Relaxed point defects in SrBa3Si4Ag8S16 (P222)

Each is one defect in a periodic cell, named by the atoms that it adds and removes. Nearby atoms may have rearranged, and its site needn't be the most stable one. Unless it was free, the lattice is the bulk crystal's, which may come from another functional.

One S vacancy (Ag16Ba6S31Si8Sr2), relaxed in r2SCAN+rVV10:
63
Lattice="6.8119 -6.7052 0 6.8119 6.7052 0 0 0 15.6701" pbc="T T T"
Sr 6.675 6.568 0.094
S 8.893 -2.324 0.901
S 4.719 2.042 1.097
S 11.407 1.998 1.128
S 8.933 4.566 1.187
Ag 3.403 -0.021 1.421
Ag 10.118 -0.183 1.491
Ag 6.764 -3.428 2.047
Ag 6.815 3.292 2.17
S 5.567 -1.305 2.623
S 1.184 1.142 2.583
S 8.066 1.125 2.587
S 5.497 5.405 2.681
Si 6.817 -0.076 3.821
Ba 3.348 3.249 3.795
Ba 10.212 3.294 3.876
Si 6.782 6.65 3.855
S 8.083 -1.273 5.046
S 5.567 1.178 5.017
S 12.377 1.196 5.072
S 8.064 5.444 5.055
Ag 6.805 3.307 5.444
Ag 6.822 -3.387 5.508
Ag 3.411 -0.024 6.184
Ag 10.21 -0.011 6.15
S 4.683 -2.149 6.642
S 4.674 4.556 6.56
S 2.16 2.096 6.673
S 8.965 2.114 6.67
Ba 6.823 -0.003 7.826
Si 3.456 3.352 7.811
Si 3.427 -3.364 7.857
Ba 6.807 6.664 7.861
S 2.189 -2.103 9.046
S 9.031 -2.089 9.017
S 4.734 2.161 9.028
S 4.685 -4.594 9.071
Ag 10.204 0.038 9.436
Ag 3.439 0.041 9.487
Ag 6.852 -3.314 10.205
Ag 6.896 3.382 10.358
S 8.123 -5.403 10.608
S 5.586 -1.223 10.593
S 8.073 1.235 10.669
S 5.732 5.506 10.779
Ba 3.499 3.431 11.741
Ba 3.424 -3.278 11.827
Si 6.786 0.006 11.857
Si 0.15 0.11 11.937
S 8.085 -1.239 13.037
S 5.67 -5.41 13.148
S 5.499 1.155 13.077
S 1.498 -0.902 13.24
Ag 6.777 -3.257 13.525
Ag 6.818 3.36 13.696
Ag 10.245 0.007 14.106
Ag 2.601 1.151 14.185
S 4.629 -2.051 14.534
S 8.916 2.129 14.46
S 4.73 4.58 14.479
Si 3.402 3.108 15.409
Sr 6.754 -0.073 15.643
Si 10.216 3.353 15.646

One S vacancy (Ag16Ba6S31Si8Sr2, charge -2), loosely relaxed in r2SCAN+rVV10:
63
Lattice="6.8119 -6.7052 0 6.8119 6.7052 0 0 0 15.6701" pbc="T T T"
Si 10.167 3.388 0.016
Sr 6.667 6.5 0.183
Ag 7.23 -3.788 1.001
S 9.188 -2.141 1.046
S 4.842 2.075 1.084
S 2.112 -2.074 1.236
S 11.414 2.144 1.244
Ag 10.155 0.051 1.436
Ag 3.508 0.026 1.591
Ag 6.832 3.34 2.251
S 5.674 -1.347 2.597
S 1.292 1.155 2.708
S 8.084 1.188 2.685
S 5.551 5.461 2.809
Si 6.824 -0.085 3.819
Ba 3.401 3.284 3.795
Ba 3.458 -3.328 3.899
Si 0.041 -0.012 3.935
S 5.597 -5.464 5.117
S 8.106 -1.264 5.067
S 5.57 1.151 5.053
S 1.277 -1.253 5.161
Ag 6.826 3.286 5.499
Ag 6.869 -3.364 5.706
Ag 3.435 -0.015 6.122
Ag 10.248 -0.028 6.069
S 9.001 2.106 6.637
S 4.701 4.55 6.611
S 4.724 -2.13 6.666
S 2.183 2.111 6.681
Si 3.446 -3.367 7.835
Si 3.461 3.35 7.848
Ba 0.012 0.007 7.858
Ba 6.883 -0.013 7.852
S 2.174 -2.115 8.988
S 4.712 2.1 9.034
S 4.677 -4.577 9.057
S 9.048 -2.117 9.064
Ag 3.408 0.006 9.519
Ag 10.355 -0.032 9.645
Ag 6.814 -3.33 10.156
Ag 6.895 3.216 10.281
S 8.071 -5.439 10.597
S 5.596 -1.202 10.588
S 8.162 1.15 10.643
S 5.723 5.349 10.566
Si 6.795 -6.669 11.81
Ba 3.346 -3.171 11.832
Si 6.864 -0.043 11.88
Ba 3.487 3.334 11.868
S 12.024 1.172 12.607
S 8.012 -1.38 13.052
S 5.635 1.185 13.071
S 1.28 -0.919 13.17
Ag 6.925 3.422 13.43
Ag 10.082 -0.074 13.866
Ag 6.263 -3.857 14.132
S 4.899 4.706 14.439
S 4.524 -2.005 14.521
Ag 1.899 1.822 14.489
S 8.903 2.116 14.543
Si 3.61 3.268 15.401
Sr 6.792 -0.18 15.633

One S vacancy (Ag16Ba6S31Si8Sr2, charge -4), relaxed in r2SCAN+rVV10:
63
Lattice="6.8119 -6.7052 0 6.8119 6.7052 0 0 0 15.6701" pbc="T T T"
Si 3.486 -3.175 0.037
Sr 6.776 -0.119 0.04
Si 3.278 3.155 0.122
S 2.208 -1.832 1.133
S 4.852 2.043 1.064
S 4.723 -4.394 1.224
Ag 6.926 3.471 1.342
S 8.735 -2.649 1.454
Ag 10.094 0.064 1.688
S 12.185 -1.194 2.328
Ag 3.708 0.131 2.331
Ag 8.237 -5.036 2.571
S 8.077 1.253 2.584
S 5.799 -1.343 2.656
Si 13.438 0.128 3.517
Ba 3.359 -3.144 3.845
Si 6.91 -0.017 3.846
Ba 3.787 3.542 3.983
Ag 2.843 0.491 4.83
S 12.218 1.251 4.948
S 7.705 5.437 4.853
S 8.161 -1.227 5.089
S 5.673 1.189 5.1
Ag 6.729 -3.351 5.528
Ag 6.851 3.295 5.71
Ag 10.249 -0.001 6.132
S 8.926 -4.485 6.615
S 4.614 -2.01 6.553
S 8.985 2.144 6.64
S 4.705 4.615 6.831
Ba 0.071 0.055 7.74
Si 3.45 -3.278 7.779
Ba 6.777 0.003 7.83
Si 10.172 -3.348 7.909
S 4.72 -4.516 8.968
S 2.178 -2.095 8.997
S 8.893 -2.117 9.08
S 4.565 2.075 9.073
Ag 10.228 0.05 9.518
Ag 6.792 3.356 9.798
Ag 6.768 -3.355 10.483
Ag 3.348 -0.055 10.474
S 12.29 -1.285 10.554
S 5.61 -1.059 10.585
S 1.166 1.092 10.6
S 8.115 1.311 10.603
Ba 10.058 -3.375 11.828
Ba 3.511 -3.31 11.775
Si 13.497 -0.11 11.843
Si 6.872 0.127 11.86
S 8.099 -1.063 13.108
S 12.219 1.043 13.082
S 5.631 1.319 13.091
S 7.89 5.385 13.093
Ag 6.808 -3.4 13.22
Ag 3.374 -0.042 13.299
Ag 6.623 3.423 14.064
S 4.736 -2.011 14.446
Ag 10.088 0.095 14.383
S 2.092 1.936 14.512
S 8.97 2.286 14.569
S 11.186 -2.099 14.655
Sr 6.711 -6.601 15.631

One S vacancy (Ag16Ba6S31Si8Sr2, charge -3, atomic moments summing to 0.5 μB), loosely relaxed in r2SCAN+rVV10:
63
Lattice="6.8119 -6.7052 0 6.8119 6.7052 0 0 0 15.6701" pbc="T T T"
Si 3.397 -3.341 0.034
Sr 6.821 -0.012 0.026
Sr 6.805 6.689 0.025
S 9.003 -2.082 1.115
S 4.768 2.136 1.142
S 4.681 -4.556 1.194
S 2.116 -2.076 1.16
Ag 3.412 0.055 1.59
Ag 10.28 0.012 1.697
Ag 6.867 -3.268 2.363
S 8.036 -5.426 2.527
S 5.553 -1.208 2.612
S 8.037 1.144 2.587
S 5.662 5.556 2.634
Ag 6.973 3.417 2.674
Si 6.847 -6.57 3.901
Si 6.769 0.005 3.902
Ba 3.539 3.422 3.855
Ba 3.364 -3.28 3.988
S 12.241 1.237 5.024
S 8.036 -1.241 5.056
S 5.461 1.13 5.111
S 1.424 -0.857 5.189
Ag 7.337 -3.677 5.527
Ag 6.864 3.439 5.473
Ag 10.175 -0.109 6.176
Ag 2.475 1.278 6.235
S 4.701 -2.271 6.636
S 4.685 4.458 6.631
S 8.909 2.082 6.681
Si 3.463 2.918 7.724
Ba 6.716 -0.132 7.806
Ba 13.468 -0.045 7.829
Si 10.241 3.302 7.832
Ag 3.055 0.353 8.731
S 8.953 -2.436 8.854
S 2.26 -2.112 9.093
S 11.386 2.003 9.097
S 4.977 2.189 9.163
Ag 10.113 -0.247 9.362
Ag 7.022 3.401 9.838
Ag 6.785 -3.407 10.064
S 5.577 -1.299 10.632
S 8.179 1.067 10.624
S 1.219 1.178 10.627
S 12.318 -1.229 10.67
Ba 3.44 3.274 11.69
Si 6.866 -0.092 11.797
Si 13.581 -0.017 11.838
Ba 10.218 3.312 11.783
S 5.62 1.162 13.011
S 8.077 -1.284 13.093
S 12.375 1.202 13.115
S 8.039 5.469 13.053
Ag 6.828 -3.397 13.419
Ag 6.824 3.308 13.379
Ag 3.423 -0.019 14.114
Ag 10.197 -0.019 14.177
S 4.686 -2.117 14.517
S 2.17 2.081 14.515
S 8.929 2.104 14.548
S 4.719 4.575 14.46
Si 3.464 3.342 15.655

One S vacancy (Ag16Ba6S31Si8Sr2, charge -1, atomic moments summing to 0.5 μB), loosely relaxed in r2SCAN+rVV10:
63
Lattice="6.8119 -6.7052 0 6.8119 6.7052 0 0 0 15.6701" pbc="T T T"
Sr 13.381 -0.218 0.138
Ag 7.098 -3.828 0.986
S 9.045 -2.195 1.01
S 4.741 2.063 1.076
S 11.429 2.085 1.179
S 8.912 4.582 1.208
Ag 10.111 -0.017 1.507
Ag 3.505 -0.045 1.696
Ag 6.793 3.329 2.162
S 5.645 -1.355 2.588
S 1.268 1.089 2.636
S 8.052 1.176 2.633
S 12.304 -1.276 2.774
Si 6.806 -0.093 3.807
Ba 3.334 3.261 3.791
Ba 3.463 -3.372 3.873
Si 6.827 6.656 3.896
S 5.561 1.157 5.03
S 5.615 -5.478 5.096
S 8.092 -1.262 5.051
S 8.081 5.427 5.117
Ag 6.819 3.279 5.441
Ag 6.857 -3.362 5.709
Ag 3.422 -0.027 6.147
Ag 10.256 -0.018 6.111
S 9.005 2.107 6.649
S 4.686 4.543 6.58
S 4.709 -2.138 6.675
S 2.174 2.094 6.699
Ba 6.876 0.003 7.843
Si 3.47 3.346 7.839
Si 3.441 -3.372 7.861
Ba 6.815 6.662 7.871
S 2.18 -2.122 9.038
S 9.055 -2.098 9.042
S 4.738 2.126 9.04
S 4.695 -4.59 9.074
Ag 3.425 0.016 9.512
Ag 10.321 -0.015 9.599
Ag 6.848 -3.3 10.095
Ag 6.905 3.293 10.352
S 8.072 -5.418 10.605
S 5.595 -1.203 10.587
S 8.153 1.181 10.665
S 5.722 5.424 10.713
Ba 3.419 -3.225 11.839
Ba 3.484 3.341 11.793
Si 6.868 -6.615 11.906
Si 6.826 -0.009 11.866
S 8.034 -1.332 13.027
S 12.26 1.245 12.952
S 5.593 1.194 13.074
S 1.408 -0.83 13.264
Ag 6.9 3.457 13.553
Ag 6.683 -3.412 13.93
Ag 10.125 -0.034 13.954
Ag 2.061 1.503 14.365
S 4.776 4.617 14.417
S 4.563 -2.002 14.514
S 8.912 2.144 14.493
Si 3.467 3.203 15.422
Sr 6.755 -0.085 15.642
Si 3.379 -3.317 15.662

One S vacancy (Ag16Ba6S31Si8Sr2, charge +2), relaxed in r2SCAN+rVV10:
63
Lattice="6.8119 -6.7052 0 6.8119 6.7052 0 0 0 15.6701" pbc="T T T"
Si 3.34 3.279 0.03
Si 10.207 3.354 0.016
S 8.863 -2.237 1.248
S 4.57 2.035 1.245
S 11.503 2.049 1.154
S 8.887 4.609 1.17
Ag 6.642 -3.205 1.353
Ag 3.517 -0.154 1.406
Ag 10.082 -0.034 1.58
Ag 6.754 3.292 2.113
S 12.351 -1.219 2.521
S 8.071 1.228 2.616
S 5.566 -1.223 2.661
Si 6.824 0.004 3.845
Ba 3.444 -3.363 3.858
Ba 10.172 -3.366 3.934
Si 13.259 -0.35 4.145
S 5.613 -5.431 5.035
S 8.088 -1.2 5.049
S 1.314 -1.145 4.988
S 5.611 1.293 5.041
Ag 6.929 3.374 5.602
Ag 6.872 -3.254 5.988
Ag 10.164 -0.021 6.216
Ag 3.594 0.112 6.27
S 4.671 -2.115 6.596
S 8.992 2.143 6.627
S 4.708 4.61 6.633
S 8.971 -4.573 6.65
Si 3.426 -3.332 7.842
Si 10.243 -3.323 7.847
Ba 0.041 0.028 7.922
Ba 6.844 0.044 7.875
S 4.685 -4.567 9.018
S 2.169 -2.098 9.021
S 8.971 -2.096 9.013
S 4.675 2.137 9.027
Ag 3.437 0.011 9.523
Ag 10.225 0.026 9.52
Ag 6.829 -3.339 10.179
Ag 6.832 3.354 10.17
S 5.574 -1.216 10.614
S 12.375 -1.227 10.588
S 1.27 1.246 10.632
S 8.09 1.242 10.64
Ba 3.43 -3.345 11.778
Ba 10.215 -3.314 11.792
Si 6.821 0.01 11.826
Si 13.618 0.002 11.792
S 5.557 1.24 13.03
S 12.353 1.199 13.019
S 8.051 5.462 13.004
S 8.037 -1.21 13.078
Ag 6.799 3.356 13.419
Ag 6.797 -3.363 13.478
Ag 3.417 -0.018 13.981
Ag 10.2 -0.027 14.145
S 2.099 2.06 14.495
S 8.944 2.107 14.535
S 4.701 -2.09 14.582
S 4.646 4.57 14.619
Sr 6.797 6.667 15.482
Sr 6.81 0.091 15.642

One S vacancy (Ag16Ba6S31Si8Sr2, charge +1, atomic moments summing to 0.5 μB), loosely relaxed in r2SCAN+rVV10:
63
Lattice="6.8119 -6.7052 0 6.8119 6.7052 0 0 0 15.6701" pbc="T T T"
Si 3.4 -3.344 0.035
Sr 6.814 0.073 0.002
Si 3.332 3.269 0.037
S 8.846 -2.241 1.245
S 4.576 2.038 1.25
S 11.493 2.056 1.176
S 8.892 4.611 1.18
Ag 6.669 -3.288 1.485
Ag 3.467 -0.12 1.451
Ag 10.153 -0.087 1.722
Ag 6.763 3.325 2.304
S 5.575 -1.205 2.645
S 12.371 -1.206 2.564
S 8.082 1.225 2.628
Si 6.795 -6.675 3.802
Ba 3.452 -3.319 3.894
Ba 10.202 -3.346 3.939
Si 6.824 0.006 3.855
S 5.583 -5.427 5.013
S 1.299 -1.158 4.978
S 8.075 -1.211 5.066
S 5.602 1.273 5.059
Ag 6.885 3.398 5.534
Ag 6.819 -3.323 5.689
Ag 3.469 0.048 6.172
Ag 10.242 0.026 6.15
S 8.977 -4.564 6.648
S 8.985 2.153 6.624
S 4.693 4.605 6.631
S 4.683 -2.088 6.659
Si 3.423 -3.33 7.848
Ba 0.027 0.017 7.833
Si 3.431 3.378 7.845
Ba 6.839 0.034 7.856
S 4.678 -4.579 9.025
S 2.156 -2.109 9.04
S 8.968 -2.103 9.024
S 4.677 2.134 9.037
Ag 3.417 0.013 9.498
Ag 10.229 0.013 9.498
Ag 6.819 -3.346 10.182
Ag 6.828 3.347 10.178
S 5.567 -1.222 10.62
S 1.252 1.233 10.627
S 8.082 1.228 10.645
S 5.56 5.473 10.587
Ba 3.424 -3.359 11.779
Ba 10.206 -3.331 11.785
Si 6.816 -0.001 11.834
Si 13.609 -0.008 11.802
S 5.556 1.228 13.043
S 12.35 1.184 13.039
S 8.039 5.455 13.022
S 8.036 -1.219 13.082
Ag 6.792 3.346 13.413
Ag 6.8 -3.378 13.477
Ag 3.406 -0.031 14.007
Ag 10.19 -0.024 14.192
S 2.088 2.045 14.505
S 8.946 2.111 14.55
S 4.7 -2.102 14.571
S 11.431 -2.149 14.599
Sr 6.763 6.628 15.566
